Relaxed surfaces of GaIn4Te5 (Cmcm)

Miller indices refer to the conventional cell with roughly a = 21.2 Å, b = 7.3 Å, c = 17.5 Å. A slab's termination, or an adsorbate's site, needn't be the most stable one. Unless it was free, the lattice is the bulk crystal's, which may come from another functional.

A (001) slab (4 Ga, 16 In and 20 Te atoms), relaxed in r2SCAN+rVV10:
40
Lattice="7.3825 0 0 3.6913 10.6623 0 0 0 28.8248" pbc="T T F"
Te 2.421 4.292 7.143
Te 6.112 6.37 7.143
Te 2.619 0 7.358
Te 6.07 1.987 7.362
Te 9.762 8.675 7.362
In 1.241 2.156 8.594
In 4.871 4.261 8.586
In 8.562 6.401 8.586
In 4.933 8.506 8.594
Ga 4.917 0 8.747
Ga 4.914 0 11.223
In 1.239 2.149 11.35
In 4.874 4.257 11.363
In 8.565 6.405 11.363
In 4.931 8.514 11.35
Te 2.612 0 12.604
Te 6.075 1.989 12.603
Te 9.767 8.674 12.603
Te 2.419 4.285 12.795
Te 6.11 6.377 12.795
Te 4.964 4.285 16.03
Te 8.655 6.377 16.03
Te 4.77 0 16.221
Te 1.307 1.989 16.222
Te 4.999 8.674 16.222
In 6.143 2.149 17.474
In 2.509 4.257 17.462
In 6.2 6.405 17.462
In 9.834 8.514 17.474
Ga 2.469 0 17.602
Ga 2.465 0 20.078
In 6.141 2.156 20.23
In 2.512 4.261 20.239
In 6.203 6.401 20.239
In 9.832 8.506 20.23
Te 4.763 0 21.467
Te 1.312 1.987 21.462
Te 5.003 8.675 21.462
Te 4.961 4.292 21.682
Te 8.653 6.37 21.682
